Relaxed structures from a DFT study of B at the coincidence interface of Ir(111) with β-Si3N4(0001)

They can include metastable forms and reference structures, such as a clean host or a free molecule. Learned potentials proposed many of the starting structures, and made any amorphous part.

A periodic cell (BIr125N96Si72), relaxed in r2SCAN with the first 67 atoms held:
294
Lattice="13.5935 0 0 -6.7967 11.7723 0 -0.6622 -0.2067 22.9038" pbc="T T T"
Ir -0.175 1.789 1.442
Ir 5.171 1.795 1.435
Ir 10.735 1.868 1.389
Ir 0.954 4.197 1.37
Ir -2.969 6.338 1.383
Ir -3.002 11.196 1.44
Ir -0.253 11.193 1.434
Ir 9.219 4.051 1.47
Ir 7.773 6.46 1.53
Ir -0.32 6.565 1.455
Ir 2.485 6.605 1.521
Ir 5.256 11.116 1.526
Ir -1.621 4.132 1.635
Ir 3.691 4.161 1.587
Ir 6.486 4.155 1.584
Ir -4.312 8.729 1.578
Ir 1.13 8.877 1.57
Ir 3.842 8.855 1.643
Ir -5.702 11.151 1.582
Ir 2.544 11.29 1.57
Ir 2.469 1.737 1.694
Ir 7.839 1.787 1.68
Ir 5.148 6.513 1.658
Ir 6.515 8.815 1.656
Ir -1.596 8.893 1.679
Si 2.797 -0.15 20.997
N 4.523 0.003 20.964
N 11.264 1.145 21
N 2.027 1.412 20.97
N 6.979 1.462 20.963
Si 5.244 1.575 20.997
N 0.154 5.288 21.009
N 8.917 5.367 21.014
N -2.249 8.92 20.965
N 1.953 9.21 21.017
N 6.962 9.413 21.047
Si -1.275 10.36 20.984
Si -1.239 2.528 21.108
Si 9.57 3.732 21.108
N 4.636 4.958 21.062
Si -1.589 5.54 21.111
Si 5.614 6.447 21.135
Si 2.742 7.613 21.112
Si 5.185 9.518 21.121
N -2.284 3.933 21.216
N 4.514 7.858 21.194
N 8.872 -0.081 22.366
Si 10.645 0.282 22.378
Si 7.887 1.444 22.43
Si 1.595 2.211 22.436
N 4.719 2.359 22.413
N 2.426 3.825 22.381
Si 4.23 4.003 22.446
Si 1.222 5.179 22.379
Si 8.481 6.345 22.387
N 6.786 6.453 22.375
N 2.162 6.594 22.355
N -4.546 8.063 22.375
Si -2.733 8.147 22.429
Si -5.604 9.538 22.435
Si 1.342 10.043 22.408
N -0.333 10.408 22.403
N 4.593 10.528 22.363
N -4.419 10.777 22.409
N -0.151 2.511 22.5
N 9.013 2.805 22.5
N -2.12 6.487 22.5
Ir 11.981 1.016 3.642
Ir 1.072 5.685 3.631
Ir 9.271 5.677 3.639
Ir 3.86 0.964 3.74
Ir 6.494 0.965 3.747
Ir 5.142 3.337 3.748
Ir -4.333 10.387 3.741
Ir 1.107 10.44 3.731
Ir -1.626 10.462 3.738
Ir 1.078 0.979 3.801
Ir 9.267 1.019 3.813
Ir -0.26 3.332 3.781
Ir 2.427 3.332 3.831
Ir 10.614 3.344 3.793
Ir 7.897 3.358 3.783
Ir -1.613 5.686 3.776
Ir 3.772 5.704 3.782
Ir 6.522 5.675 3.784
Ir -2.969 8.024 3.794
Ir -0.25 8.041 3.766
Ir 7.9 8.019 3.756
Ir 2.433 8.069 3.769
Ir 5.164 8.055 3.825
Ir 3.835 10.446 3.763
Ir 6.544 10.414 3.789
Ir 7.892 0.204 5.946
Ir -2.999 4.895 5.936
Ir -1.61 7.24 5.937
Ir -4.373 7.254 5.923
Ir -2.992 9.615 5.947
Ir -0.269 9.617 5.942
Ir -0.289 0.191 5.994
Ir 2.436 0.195 5.987
Ir 5.16 0.203 5.997
Ir 10.621 0.185 5.99
Ir -1.632 2.523 5.961
Ir 1.074 2.538 6.002
Ir 3.804 2.543 5.982
Ir 6.538 2.551 5.969
Ir 9.253 2.563 5.998
Ir -0.245 4.894 5.96
Ir 2.446 4.919 5.967
Ir 5.144 4.889 5.974
Ir 7.874 4.92 5.983
Ir 1.12 7.262 5.969
Ir 3.791 7.266 6.007
Ir 6.515 7.251 6.006
Ir -5.703 9.614 5.963
Ir 2.448 9.626 5.966
Ir 5.176 9.62 6.016
Ir -1.615 4.115 8.138
Ir -3.038 6.425 8.062
Ir -0.25 6.464 8.117
Ir -4.375 8.809 8.132
Ir -1.635 8.802 8.102
Ir 1.081 8.822 8.137
Ir -2.979 11.159 8.142
Ir -0.282 1.727 8.242
Ir 2.46 1.731 8.227
Ir 5.187 1.766 8.177
Ir 7.898 1.764 8.187
Ir 10.638 1.77 8.219
Ir 1.09 4.124 8.198
Ir 3.789 4.12 8.19
Ir 6.528 4.109 8.181
Ir 9.246 4.117 8.208
Ir 5.141 6.448 8.188
Ir 7.889 6.482 8.224
Ir 3.78 8.82 8.189
Ir 6.504 8.827 8.218
Ir -5.726 11.185 8.219
Ir -0.22 11.212 8.161
Ir 2.464 11.182 8.158
Ir 2.411 6.469 8.345
Ir 5.161 11.148 8.329
Ir -1.688 5.796 10.213
Ir -3.024 8.01 10.247
Ir 9.284 0.984 10.328
Ir 2.446 3.314 10.338
Ir -0.286 7.997 10.28
Ir 5.075 7.989 10.333
Ir -1.487 10.354 10.286
Ir 3.913 0.91 10.357
Ir 6.698 0.953 10.44
Ir -0.248 3.248 10.392
Ir 5.203 3.274 10.414
Ir 7.93 3.331 10.417
Ir 10.673 3.401 10.427
Ir 6.526 5.671 10.388
Ir 7.835 8.056 10.399
Ir -4.324 10.427 10.441
Ir 1.153 10.357 10.36
Ir 11.895 0.928 10.488
Ir 1.15 1.032 10.475
Ir 3.802 5.547 10.479
Ir 9.205 5.77 10.477
Ir 6.591 10.378 10.497
Ir 0.953 5.606 10.577
Ir 2.308 7.984 10.659
Ir 3.788 10.349 10.677
B -3.016 9.392 11.657
N 2.175 9.666 11.982
Si 5.197 1.963 12.422
Si 9.369 3.803 12.445
N 6.961 9.406 12.409
N 4.304 0.381 12.482
N 11.616 1.122 12.514
N 1.686 1.327 12.478
N 6.785 1.308 12.532
Si -1.168 2.627 12.498
N -2.399 3.914 12.51
N 0.142 5.477 12.528
N 9 5.465 12.521
Si -1.582 5.59 12.488
Si 5.794 6.339 12.47
Si 3.233 6.928 12.514
N 4.781 7.85 12.472
Si 5.215 9.559 12.471
Si -4.212 11.649 12.473
Si -1.315 10.722 12.557
N 4.26 5.438 12.652
N -2.403 9.372 12.904
N 9.105 0.101 13.681
Si 1.603 10.267 13.678
Si 10.88 0.265 13.791
Si 7.961 1.452 13.781
Si 1.462 2.359 13.823
N 2.205 3.968 13.781
N -4.552 7.949 13.826
Si -5.607 9.371 13.818
N -0.16 10.435 13.836
N 4.749 2.723 13.909
N 8.939 2.918 13.871
Si 3.914 4.247 13.907
Si 1.153 5.389 13.875
Si 8.406 6.313 13.868
N 6.65 6.372 13.95
N -2.077 6.521 13.902
N 2.244 6.789 13.915
N 4.728 10.395 13.907
N -4.625 10.795 13.922
N -0.236 2.678 13.958
Si -2.812 8.13 13.987
N 4.53 0.059 15.209
N 2.033 9.35 15.167
Si 2.74 -0.115 15.298
N 11.335 1.099 15.285
N 2.015 1.506 15.277
N 7.004 1.486 15.271
Si 5.247 1.709 15.27
Si -1.257 2.564 15.337
Si 9.519 3.788 15.297
N -2.311 3.988 15.287
N 0.183 5.442 15.33
N 8.847 5.42 15.32
Si -1.582 5.611 15.329
Si 5.573 6.453 15.337
Si 2.747 7.724 15.278
N 4.522 7.888 15.257
N 6.999 9.325 15.286
Si 5.243 9.511 15.313
Si -1.206 10.379 15.289
N 4.488 5.058 15.352
N -2.227 8.928 15.413
N 9.058 0.041 16.673
Si 10.821 0.226 16.706
Si 8.005 1.473 16.695
Si 1.524 2.36 16.719
N 4.756 2.545 16.727
N 9.032 2.922 16.738
N 2.245 3.985 16.733
Si 1.201 5.425 16.738
Si 8.331 6.266 16.748
N 2.223 6.881 16.728
N -4.542 7.89 16.747
Si -5.592 9.323 16.721
Si 1.55 10.193 16.66
N -0.214 10.36 16.715
N 4.75 10.374 16.746
N -4.564 10.778 16.722
N -0.248 2.526 16.766
Si 4.011 4.163 16.76
N -2.059 6.445 16.785
N 6.561 6.435 16.772
Si -2.775 8.065 16.792
N 4.521 0.027 18.12
N 2.011 1.471 18.147
N 7.016 1.481 18.138
Si 5.242 1.652 18.145
N 2.026 9.316 18.121
Si -1.224 10.365 18.147
Si 2.75 -0.153 18.152
N 11.328 1.064 18.157
Si -1.239 2.511 18.203
Si 9.545 3.765 18.189
N -2.283 3.944 18.221
N 4.533 5.001 18.202
N 0.208 5.416 18.175
N 8.806 5.378 18.176
Si -1.56 5.562 18.207
Si 5.564 6.449 18.212
Si 2.753 7.696 18.178
N 4.518 7.879 18.2
N -2.257 8.915 18.2
N 7.002 9.335 18.166
Si 5.232 9.502 18.189
N 9.054 0.013 19.615
Si 10.818 0.204 19.586
Si 8.014 1.458 19.571
Si 1.523 2.33 19.588
N -0.249 2.492 19.643
N 4.749 2.505 19.586
N 9.041 2.907 19.631
N 2.256 3.954 19.648
Si 4.038 4.127 19.627
Si 1.204 5.388 19.601
Si 8.32 6.238 19.61
N -2.05 6.418 19.648
N 6.563 6.44 19.639
N 2.252 6.817 19.606
N -4.56 7.866 19.645
Si -2.787 8.034 19.599
Si -5.604 9.322 19.608
Si 1.53 10.156 19.576
N -0.227 10.348 19.573
N 4.729 10.356 19.622
N -4.554 10.748 19.578

A periodic cell (BIr125N96Si72), relaxed in r2SCAN with the first 67 atoms held:
294
Lattice="13.5935 0 0 -6.7967 11.7723 0 -0.6622 -0.2067 22.9038" pbc="T T T"
Ir -0.175 1.789 1.442
Ir 5.171 1.795 1.435
Ir 10.735 1.868 1.389
Ir 0.954 4.197 1.37
Ir -2.969 6.338 1.383
Ir -3.002 11.196 1.44
Ir -0.253 11.193 1.434
Ir 9.219 4.051 1.47
Ir 7.773 6.46 1.53
Ir -0.32 6.565 1.455
Ir 2.485 6.605 1.521
Ir 5.256 11.116 1.526
Ir -1.621 4.132 1.635
Ir 3.691 4.161 1.587
Ir 6.486 4.155 1.584
Ir -4.312 8.729 1.578
Ir 1.13 8.877 1.57
Ir 3.842 8.855 1.643
Ir -5.702 11.151 1.582
Ir 2.544 11.29 1.57
Ir 2.469 1.737 1.694
Ir 7.839 1.787 1.68
Ir 5.148 6.513 1.658
Ir 6.515 8.815 1.656
Ir -1.596 8.893 1.679
Si 2.797 -0.15 20.997
N 4.523 0.003 20.964
N 11.264 1.145 21
N 2.027 1.412 20.97
N 6.979 1.462 20.963
Si 5.244 1.575 20.997
N 0.154 5.288 21.009
N 8.917 5.367 21.014
N -2.249 8.92 20.965
N 1.953 9.21 21.017
N 6.962 9.413 21.047
Si -1.275 10.36 20.984
Si -1.239 2.528 21.108
Si 9.57 3.732 21.108
N 4.636 4.958 21.062
Si -1.589 5.54 21.111
Si 5.614 6.447 21.135
Si 2.742 7.613 21.112
Si 5.185 9.518 21.121
N -2.284 3.933 21.216
N 4.514 7.858 21.194
N 8.872 -0.081 22.366
Si 10.645 0.282 22.378
Si 7.887 1.444 22.43
Si 1.595 2.211 22.436
N 4.719 2.359 22.413
N 2.426 3.825 22.381
Si 4.23 4.003 22.446
Si 1.222 5.179 22.379
Si 8.481 6.345 22.387
N 6.786 6.453 22.375
N 2.162 6.594 22.355
N -4.546 8.063 22.375
Si -2.733 8.147 22.429
Si -5.604 9.538 22.435
Si 1.342 10.043 22.408
N -0.333 10.408 22.403
N 4.593 10.528 22.363
N -4.419 10.777 22.409
N -0.151 2.511 22.5
N 9.013 2.805 22.5
N -2.12 6.487 22.5
Ir 11.978 1.028 3.632
Ir 1.07 5.691 3.632
Ir 9.275 5.683 3.64
Ir 3.862 0.968 3.734
Ir 6.491 0.97 3.745
Ir 5.139 3.341 3.744
Ir -4.329 10.392 3.737
Ir 1.104 10.441 3.735
Ir -1.623 10.467 3.73
Ir 1.068 0.991 3.79
Ir 9.274 1.034 3.798
Ir -0.262 3.344 3.784
Ir 2.424 3.34 3.829
Ir 7.902 3.367 3.783
Ir 10.618 3.362 3.803
Ir -1.615 5.695 3.783
Ir 3.769 5.708 3.781
Ir 6.52 5.674 3.772
Ir -2.967 8.029 3.796
Ir -0.253 8.044 3.769
Ir 7.903 8.026 3.756
Ir 2.431 8.073 3.768
Ir 5.16 8.056 3.812
Ir 6.55 10.419 3.787
Ir 3.829 10.454 3.75
Ir 7.896 0.22 5.93
Ir -4.361 7.262 5.93
Ir -2.991 9.622 5.944
Ir -0.272 9.629 5.944
Ir -0.284 0.204 5.993
Ir 2.438 0.211 5.963
Ir 5.162 0.215 5.982
Ir 10.608 0.206 5.956
Ir -1.631 2.548 5.967
Ir 1.076 2.552 6.003
Ir 3.804 2.551 5.976
Ir 6.534 2.557 5.966
Ir 9.252 2.58 5.992
Ir -2.994 4.928 5.975
Ir -0.248 4.912 5.969
Ir 2.445 4.927 5.968
Ir 5.143 4.895 5.968
Ir 7.88 4.921 5.957
Ir -1.612 7.254 5.953
Ir 1.119 7.271 5.974
Ir 3.792 7.275 6.001
Ir 6.516 7.256 5.978
Ir -5.697 9.625 5.961
Ir 2.445 9.632 5.963
Ir 5.173 9.622 5.979
Ir 7.884 6.446 8.128
Ir -0.251 6.486 8.135
Ir -1.636 8.819 8.119
Ir 1.086 8.837 8.138
Ir -2.989 11.168 8.128
Ir -0.21 11.242 8.143
Ir 2.463 1.739 8.236
Ir -0.281 1.756 8.243
Ir 5.176 1.771 8.182
Ir 7.898 1.786 8.184
Ir 10.627 1.8 8.204
Ir -1.613 4.142 8.151
Ir 1.092 4.141 8.196
Ir 3.792 4.128 8.181
Ir 6.529 4.118 8.178
Ir 9.255 4.143 8.21
Ir -3.046 6.518 8.18
Ir 5.147 6.465 8.181
Ir -4.34 8.824 8.168
Ir 3.788 8.834 8.181
Ir 6.504 8.832 8.17
Ir -5.712 11.213 8.182
Ir 2.462 11.196 8.153
Ir 5.108 11.209 8.151
Ir 2.416 6.482 8.341
Ir -1.671 5.814 10.24
Ir -1.507 10.402 10.174
Ir 9.279 1 10.325
Ir 2.445 3.329 10.336
Ir -0.286 8.024 10.29
Ir 5.099 8.009 10.339
Ir 7.934 8.004 10.295
Ir 6.426 10.461 10.282
Ir 3.885 0.879 10.398
Ir 6.698 0.968 10.444
Ir -0.248 3.259 10.407
Ir 5.196 3.262 10.405
Ir 7.939 3.352 10.418
Ir 10.672 3.414 10.409
Ir 6.532 5.695 10.368
Ir 1.145 10.377 10.355
Ir 11.878 0.918 10.465
Ir 1.15 1.051 10.504
Ir 3.816 5.553 10.473
Ir 9.204 5.774 10.473
Ir -4.438 10.402 10.454
Ir 0.972 5.617 10.561
Ir -2.925 8.186 10.575
Ir 2.32 7.991 10.66
Ir 3.78 10.351 10.707
B 7.676 9.526 11.633
N 2.156 9.659 11.963
Si 5.162 1.813 12.415
Si -1.435 10.368 12.443
N 4.311 0.174 12.504
N 11.579 1.073 12.511
N 1.672 1.182 12.524
N 6.801 1.329 12.506
Si -1.172 2.558 12.496
Si 9.386 3.769 12.455
N -2.388 3.858 12.503
N 0.169 5.415 12.513
N 9.002 5.425 12.526
Si -1.555 5.509 12.493
Si 5.811 6.322 12.466
Si 3.255 6.913 12.508
N 4.811 7.845 12.47
N -2.322 8.872 12.494
Si 5.269 9.568 12.504
Si -4.212 11.506 12.532
N 4.278 5.412 12.643
N 6.989 9.362 12.829
Si 1.548 10.224 13.649
N 9.068 0.054 13.688
N -0.243 10.326 13.75
Si 10.851 0.218 13.802
Si 7.954 1.426 13.773
Si 1.472 2.279 13.828
N 2.216 3.899 13.758
N 4.717 2.63 13.88
N 8.952 2.878 13.875
Si 3.927 4.187 13.88
Si 1.174 5.331 13.866
Si 8.405 6.24 13.89
N -2.069 6.396 13.904
N 2.258 6.742 13.905
N -4.53 7.846 13.926
Si -2.785 8 13.87
N 4.716 10.362 13.944
N -0.231 2.608 13.953
N 6.652 6.325 13.955
N -4.517 10.661 14.021
Si -5.527 9.255 14.115
N 2.006 9.313 15.145
N 4.545 0.027 15.245
Si -1.215 10.335 15.247
N 11.321 1.058 15.289
N 2.017 1.447 15.298
N 7.003 1.457 15.266
Si 5.248 1.669 15.271
Si -1.252 2.507 15.336
Si 9.529 3.737 15.309
N -2.302 3.925 15.301
N 4.499 5.002 15.331
N 0.2 5.385 15.322
N 8.843 5.358 15.342
Si -1.568 5.542 15.331
Si 5.571 6.41 15.335
Si 2.741 7.692 15.267
N 4.521 7.853 15.262
N -2.237 8.883 15.297
Si 5.237 9.479 15.356
Si -4.02 11.612 15.354
N 6.994 9.282 15.464
Si 1.541 10.161 16.643
N 9.049 0.009 16.673
Si 10.81 0.198 16.716
Si 8.002 1.443 16.695
Si 1.527 2.325 16.725
N 4.76 2.519 16.722
N 2.249 3.95 16.73
Si 1.208 5.392 16.735
N 2.226 6.853 16.724
Si -2.766 8.042 16.733
N -0.222 10.324 16.681
N -0.244 2.486 16.767
N 9.036 2.883 16.751
Si 4.014 4.131 16.753
Si 8.333 6.233 16.755
N -2.047 6.419 16.763
N 6.56 6.402 16.772
N -4.536 7.862 16.782
Si -5.581 9.296 16.845
N 4.734 10.348 16.776
N -4.544 10.743 16.781
N 4.53 0.015 18.133
N 7.016 1.463 18.139
Si 5.246 1.638 18.148
N 2.018 9.295 18.113
Si -1.221 10.349 18.127
Si 2.765 -0.163 18.183
N 11.322 1.051 18.159
N 2.017 1.456 18.162
Si -1.24 2.495 18.201
Si 9.547 3.744 18.193
N -2.281 3.931 18.22
N 4.531 4.984 18.192
N 0.211 5.397 18.171
N 8.808 5.357 18.185
Si -1.557 5.552 18.201
Si 5.565 6.429 18.211
Si 2.751 7.678 18.173
N 4.517 7.86 18.205
N -2.249 8.895 18.156
N 6.994 9.319 18.242
Si 5.224 9.484 18.216
N 9.051 0.003 19.614
Si 10.812 0.199 19.59
Si 8.014 1.448 19.572
Si 1.521 2.327 19.59
N -0.25 2.485 19.643
N 4.751 2.501 19.584
N 9.043 2.896 19.637
N 2.256 3.949 19.649
Si 4.037 4.122 19.625
Si 1.203 5.382 19.6
Si 8.323 6.23 19.61
N -2.043 6.415 19.64
N 6.564 6.43 19.639
N 2.251 6.81 19.608
Si -2.777 8.032 19.582
Si -5.593 9.31 19.647
Si 1.526 10.144 19.569
N -0.231 10.335 19.562
N 4.717 10.349 19.633
N -4.544 10.735 19.599
N -4.551 7.858 19.654

A periodic cell (BIr124N96Si72), relaxed in r2SCAN with the first 67 atoms held:
293
Lattice="13.5935 0 0 -6.7967 11.7723 0 -0.6622 -0.2067 22.9038" pbc="T T T"
Ir -0.175 1.789 1.442
Ir 5.171 1.795 1.435
Ir 10.735 1.868 1.389
Ir 0.954 4.197 1.37
Ir -2.969 6.338 1.383
Ir -3.002 11.196 1.44
Ir -0.253 11.193 1.434
Ir 9.219 4.051 1.47
Ir 7.773 6.46 1.53
Ir -0.32 6.565 1.455
Ir 2.485 6.605 1.521
Ir 5.256 11.116 1.526
Ir -1.621 4.132 1.635
Ir 3.691 4.161 1.587
Ir 6.486 4.155 1.584
Ir -4.312 8.729 1.578
Ir 1.13 8.877 1.57
Ir 3.842 8.855 1.643
Ir -5.702 11.151 1.582
Ir 2.544 11.29 1.57
Ir 2.469 1.737 1.694
Ir 7.839 1.787 1.68
Ir 5.148 6.513 1.658
Ir 6.515 8.815 1.656
Ir -1.596 8.893 1.679
Si 2.797 -0.15 20.997
N 4.523 0.003 20.964
N 11.264 1.145 21
N 2.027 1.412 20.97
N 6.979 1.462 20.963
Si 5.244 1.575 20.997
N 0.154 5.288 21.009
N 8.917 5.367 21.014
N -2.249 8.92 20.965
N 1.953 9.21 21.017
N 6.962 9.413 21.047
Si -1.275 10.36 20.984
Si -1.239 2.528 21.108
Si 9.57 3.732 21.108
N 4.636 4.958 21.062
Si -1.589 5.54 21.111
Si 5.614 6.447 21.135
Si 2.742 7.613 21.112
Si 5.185 9.518 21.121
N -2.284 3.933 21.216
N 4.514 7.858 21.194
N 8.872 -0.081 22.366
Si 10.645 0.282 22.378
Si 7.887 1.444 22.43
Si 1.595 2.211 22.436
N 4.719 2.359 22.413
N 2.426 3.825 22.381
Si 4.23 4.003 22.446
Si 1.222 5.179 22.379
Si 8.481 6.345 22.387
N 6.786 6.453 22.375
N 2.162 6.594 22.355
N -4.546 8.063 22.375
Si -2.733 8.147 22.429
Si -5.604 9.538 22.435
Si 1.342 10.043 22.408
N -0.333 10.408 22.403
N 4.593 10.528 22.363
N -4.419 10.777 22.409
N -0.151 2.511 22.5
N 9.013 2.805 22.5
N -2.12 6.487 22.5
Ir 11.978 1.027 3.634
Ir 1.067 5.692 3.636
Ir 9.272 5.689 3.646
Ir 3.859 0.971 3.736
Ir 6.494 0.973 3.742
Ir 5.141 3.347 3.746
Ir -4.338 10.393 3.742
Ir 1.103 10.444 3.733
Ir -1.628 10.464 3.736
Ir 1.065 0.99 3.795
Ir 9.274 1.035 3.804
Ir -0.27 3.346 3.794
Ir 2.426 3.341 3.834
Ir 7.897 3.37 3.783
Ir 10.609 3.361 3.819
Ir -1.618 5.701 3.784
Ir 3.77 5.713 3.78
Ir 6.524 5.687 3.788
Ir -2.974 8.033 3.807
Ir 7.901 8.029 3.77
Ir -0.256 8.056 3.782
Ir 2.433 8.077 3.771
Ir 5.166 8.064 3.827
Ir 6.545 10.421 3.805
Ir 3.835 10.456 3.764
Ir 7.895 0.227 5.935
Ir -0.272 9.637 5.95
Ir -0.289 0.206 6.013
Ir 2.428 0.214 5.968
Ir 5.158 0.222 5.983
Ir 10.618 0.207 5.989
Ir -1.628 2.544 5.969
Ir 1.07 2.558 6.007
Ir 3.801 2.557 5.976
Ir 6.532 2.568 5.966
Ir 9.251 2.59 6.011
Ir -2.991 4.944 5.971
Ir -0.251 4.918 5.976
Ir 2.443 4.936 5.967
Ir 5.143 4.904 5.971
Ir 7.879 4.937 5.991
Ir -4.369 7.266 5.953
Ir -1.616 7.262 5.96
Ir 1.118 7.27 5.977
Ir 3.792 7.28 6.01
Ir 6.518 7.266 6.018
Ir -5.705 9.627 5.98
Ir -3.001 9.627 5.952
Ir 2.445 9.635 5.965
Ir 5.171 9.634 6.026
Ir -0.258 6.491 8.146
Ir -1.639 8.815 8.118
Ir 1.077 8.837 8.143
Ir -2.99 11.189 8.128
Ir -0.21 11.236 8.125
Ir 2.435 11.204 8.148
Ir 2.46 1.757 8.23
Ir 5.193 1.778 8.168
Ir 7.875 1.774 8.189
Ir 10.626 1.807 8.214
Ir -1.619 4.144 8.155
Ir 1.089 4.145 8.199
Ir 3.787 4.134 8.184
Ir 6.526 4.119 8.188
Ir 9.271 4.155 8.206
Ir -3.056 6.532 8.2
Ir 5.143 6.466 8.184
Ir -4.359 8.829 8.226
Ir 3.779 8.836 8.193
Ir 6.506 8.847 8.23
Ir -5.727 11.219 8.221
Ir -0.288 1.757 8.254
Ir 7.898 6.521 8.258
Ir 5.15 11.173 8.325
Ir 2.412 6.485 8.352
Ir -1.511 10.427 10.139
Ir 3.933 0.919 10.343
Ir 9.221 0.947 10.339
Ir 2.44 3.33 10.331
Ir -1.678 5.815 10.25
Ir -0.301 8.036 10.295
Ir 5.064 7.995 10.331
Ir 1.127 10.37 10.341
Ir -4.33 10.458 10.342
Ir -0.251 3.268 10.407
Ir 5.213 3.265 10.393
Ir 7.899 3.389 10.39
Ir 10.662 3.421 10.426
Ir 6.528 5.69 10.382
Ir 11.869 0.94 10.491
Ir 1.148 1.04 10.504
Ir 3.811 5.539 10.491
Ir 9.213 5.821 10.515
Ir 7.828 8.114 10.494
Ir 6.567 10.422 10.499
Ir 0.961 5.622 10.566
Ir -2.947 8.198 10.562
Ir 2.299 8.002 10.676
Ir 3.758 10.362 10.665
B 7.619 1.634 11.372
N 2.16 9.673 11.974
N 4.427 0.199 12.447
Si 5.225 1.844 12.368
N 7.028 9.307 12.353
Si 5.258 9.524 12.434
Si -1.36 10.366 12.403
Si -4.127 11.563 12.435
N 11.599 1.088 12.52
N 1.768 1.252 12.489
Si -1.156 2.572 12.497
Si 9.4 3.763 12.472
N -2.379 3.864 12.514
N 0.173 5.415 12.524
N 9.001 5.412 12.535
Si -1.549 5.518 12.499
Si 5.808 6.315 12.472
Si 3.243 6.899 12.507
N 4.793 7.823 12.468
N -2.288 8.892 12.47
N 6.92 1.379 12.557
N 4.279 5.403 12.647
N 9.107 0.042 13.739
Si 1.574 10.218 13.654
N -0.213 10.336 13.746
Si 10.891 0.21 13.794
Si 1.495 2.297 13.817
N 2.235 3.909 13.77
N -4.543 7.873 13.822
Si -2.791 8.02 13.837
Si -5.556 9.3 13.8
Si 8.016 1.412 13.897
N -0.209 2.611 13.948
N 4.765 2.627 13.859
N 8.978 2.877 13.906
Si 3.948 4.179 13.878
Si 1.182 5.333 13.873
Si 8.41 6.257 13.882
N -2.074 6.411 13.903
N 2.26 6.743 13.911
N 4.779 10.354 13.878
N -4.527 10.697 13.89
N 6.657 6.329 13.953
N 4.541 0.02 15.206
N 2.026 9.311 15.15
Si -1.21 10.334 15.23
N 11.348 1.051 15.282
N 2.028 1.448 15.276
N 7.008 1.44 15.314
Si 5.245 1.661 15.267
Si -1.235 2.509 15.332
Si 9.548 3.751 15.324
N -2.285 3.931 15.304
N 4.514 4.995 15.33
N 0.205 5.39 15.325
N 8.856 5.372 15.335
Si -1.561 5.554 15.329
Si 5.579 6.409 15.332
Si 2.754 7.689 15.271
N 4.532 7.85 15.252
N -2.245 8.891 15.275
N 7.024 9.297 15.261
Si 5.266 9.472 15.296
Si -4.032 11.603 15.282
Si 1.548 10.159 16.643
N 9.063 0.009 16.687
Si 10.83 0.191 16.707
Si 8.014 1.441 16.734
Si 1.536 2.321 16.713
N 4.76 2.513 16.717
N 2.256 3.948 16.726
Si 1.214 5.391 16.736
Si 8.339 6.239 16.748
N 2.235 6.85 16.725
N -4.535 7.862 16.729
Si -2.768 8.047 16.713
Si -5.581 9.294 16.711
N -0.22 10.321 16.67
N 4.762 10.341 16.729
N -4.55 10.744 16.715
N -0.234 2.487 16.764
N 9.043 2.889 16.76
Si 4.02 4.129 16.751
N -2.042 6.426 16.761
N 6.566 6.408 16.769
N 4.527 0.008 18.113
N 2.018 1.448 18.149
Si 5.242 1.632 18.146
N -2.255 8.896 18.144
N 2.023 9.295 18.113
Si -1.221 10.344 18.118
Si -4.04 11.597 18.146
N 11.334 1.045 18.152
N 7.016 1.46 18.157
Si -1.232 2.495 18.198
Si 9.554 3.75 18.2
N -2.274 3.933 18.22
N 4.538 4.981 18.19
N 0.215 5.398 18.171
N 8.813 5.362 18.182
Si -1.553 5.556 18.199
Si 5.568 6.431 18.208
Si 2.757 7.676 18.174
N 4.521 7.86 18.197
N 7.008 9.317 18.157
Si 5.238 9.481 18.183
N 9.056 0.002 19.617
Si 10.822 0.195 19.586
Si 8.019 1.447 19.583
Si 1.525 2.32 19.583
N -0.247 2.483 19.641
N 4.749 2.497 19.581
N 9.046 2.897 19.639
N 2.258 3.945 19.644
Si 4.039 4.121 19.624
Si 1.206 5.38 19.6
Si 8.324 6.234 19.608
N -2.043 6.418 19.639
N 6.565 6.432 19.637
N 2.254 6.808 19.608
N -4.555 7.862 19.636
Si -2.78 8.036 19.576
Si -5.602 9.314 19.605
Si 1.527 10.143 19.568
N -0.232 10.333 19.556
N 4.733 10.345 19.614
N -4.55 10.739 19.578
